Relaxed surfaces of NaCoO2 (R-3m)

Miller indices refer to the conventional cell with roughly a = 2.9 Å, c = 15.5 Å. A slab's termination, or an adsorbate's site, needn't be the most stable one. Unless it was free, the lattice is the bulk crystal's, which may come from another functional.

A (10-14) slab (7 Co, 7 Na and 14 O atoms), relaxed in r2SCAN:
28
Lattice="2.8814 0 0 0 6.1399 0 0 0 27.7359" pbc="T T F"
Na 1.441 2.051 7.355
O 0 3.903 7.449
Co 1.441 5.101 7.685
O 0 0.259 7.753
O 1.441 5.234 9.527
Na 0 3.376 9.646
Co 0 0.364 9.682
O 1.441 1.625 9.835
O 0 0.438 11.614
Co 1.441 1.715 11.771
Na 1.441 4.777 11.775
O 0 2.992 11.934
O 1.441 1.794 13.703
Na 0 0 13.868
Co 0 3.07 13.868
O 1.441 4.346 14.033
O 0 3.148 15.802
Na 1.441 1.363 15.961
Co 1.441 4.425 15.965
O 0 5.701 16.122
O 1.441 4.515 17.901
Na 0 2.764 18.09
Co 0 5.776 18.054
O 1.441 0.906 18.208
O 0 5.881 19.983
Co 1.441 1.039 20.051
O 0 2.237 20.286
Na 1.441 4.089 20.381

A (10-17) slab (14 Co, 14 Na and 28 O atoms), relaxed in r2SCAN:
56
Lattice="5.7628 0 0 -1.4407 7.7801 0 0 0 26.4056" pbc="T T F"
Na 4.323 7.396 7.314
O 0.003 6.005 8.098
O 2.879 6.007 8.1
Co 1.441 4.783 8.376
Co 4.322 4.761 8.393
O 0.004 3.54 8.474
O 2.877 3.555 8.482
Na 1.472 1.852 9.001
Na 4.291 1.852 9
O 0 0.182 9.651
O 2.882 0.176 9.707
Co 0.007 6.694 9.892
Co 2.874 6.694 9.893
O 1.44 5.429 10.112
O 4.323 5.431 10.113
Na 0.001 3.7 10.741
Na 2.88 3.708 10.747
O 1.442 2.049 11.358
O 4.321 2.05 11.357
Co 0 0.786 11.53
Co 2.881 0.779 11.538
O -0.004 7.293 11.728
O 2.885 7.293 11.729
Na 1.44 5.605 12.392
Na 4.323 5.603 12.391
O 0 3.924 13.032
O 2.881 3.919 13.021
Co 1.442 2.646 13.203
Co 4.321 2.646 13.203
O 0 1.368 13.373
O 2.882 1.373 13.384
Na 0 7.469 14.014
Na 2.882 7.468 14.014
O 1.437 5.78 14.677
O 4.326 5.779 14.677
Co 0 4.507 14.876
Co 2.881 4.513 14.868
O 1.442 3.243 15.048
O 4.321 3.243 15.048
Na -0.001 1.593 15.665
Na 2.882 1.585 15.658
O -0.001 7.642 16.292
O 2.883 7.644 16.294
Co 1.448 6.379 16.513
Co 4.315 6.379 16.514
O 2.881 5.117 16.698
O 0 5.111 16.754
Na 1.472 3.441 17.405
Na 4.291 3.44 17.405
O 2.886 1.738 17.923
O -0.004 1.752 17.932
Co 1.441 0.532 18.013
Co 4.322 0.51 18.03
O 1.443 7.065 18.306
O 4.319 7.067 18.308
Na -0.001 5.677 19.091

A (10-11) slab (12 Co, 12 Na and 24 O atoms), relaxed in r2SCAN:
48
Lattice="5.4217 0 0 1.5313 5.5556 0 0 0 29.6015" pbc="T T F"
Na 1.755 5.498 7.24
O 2.111 0.891 7.979
O 2.853 3.717 8.022
Co 3.382 2.064 8.707
Co 4.167 4.821 8.722
O 4.155 0.359 9.278
O 4.86 3.134 9.331
Na 0.727 1.342 9.729
Na 1.453 4.037 9.753
O 2.792 2.209 10.459
O 3.564 5.005 10.46
Co 3.477 0.537 11.11
Co 4.224 3.317 11.121
O 4.915 1.638 11.765
O 5.678 4.409 11.765
Na 1.515 2.57 12.324
Na 2.278 5.351 12.309
O 2.793 0.724 12.904
O 3.551 3.505 12.923
Co 4.24 1.821 13.571
Co 5.004 4.598 13.571
O 4.921 0.137 14.229
O 5.686 2.917 14.231
Na 1.533 1.07 14.796
Na 2.295 3.853 14.806
O 3.564 2.006 15.37
O 4.329 4.785 15.373
Co 4.246 0.325 16.03
Co 5.01 3.102 16.031
O 5.7 1.418 16.678
O 6.457 4.198 16.698
Na 2.313 2.352 17.278
Na 3.082 5.127 17.293
O 3.572 0.514 17.836
O 4.335 3.284 17.836
Co 5.026 1.605 18.48
Co 5.773 4.385 18.492
O 1.037 2.713 19.142
O 1.796 5.473 19.141
Na 2.375 0.886 19.849
Na 3.101 3.581 19.873
O 4.39 1.789 20.271
O 5.095 4.564 20.324
Co 5.083 0.102 20.879
Co 5.868 2.858 20.895
O 0.975 1.206 21.58
O 1.717 4.032 21.623
Na 3.605 4.98 22.361

A (1 0 -1 10) slab (8 Co, 8 Na and 16 O atoms), relaxed in r2SCAN:
32
Lattice="2.8814 0 0 0 9.7885 0 0 0 24.8224" pbc="T T F"
Na 0 4.029 7.025
O 0 1.875 7.488
Co 1.441 0.687 7.947
O 0 9.279 8.225
O 1.441 3.973 8.731
Na 1.441 7.614 8.994
Co 0 2.765 9.189
O 1.441 1.556 9.581
O 0 6.13 10.018
Co 1.441 4.923 10.415
Na 0 9.734 10.468
O 0 3.693 10.854
O 1.441 8.234 11.352
Co 0 7.02 11.739
Na 1.441 2.116 11.786
O 1.441 5.794 12.13
O 0 0.567 12.693
Na 0 4.246 13.037
Co 1.441 9.13 13.083
O 0 7.916 13.47
O 1.441 2.668 13.968
Co 0 1.439 14.407
Na 1.441 6.416 14.355
O 1.441 0.232 14.804
O 0 4.805 15.241
Co 1.441 3.596 15.634
Na 0 8.536 15.829
O 0 2.388 16.092
O 1.441 6.871 16.598
Co 0 5.674 16.876
O 1.441 4.487 17.334
Na 1.441 2.332 17.797
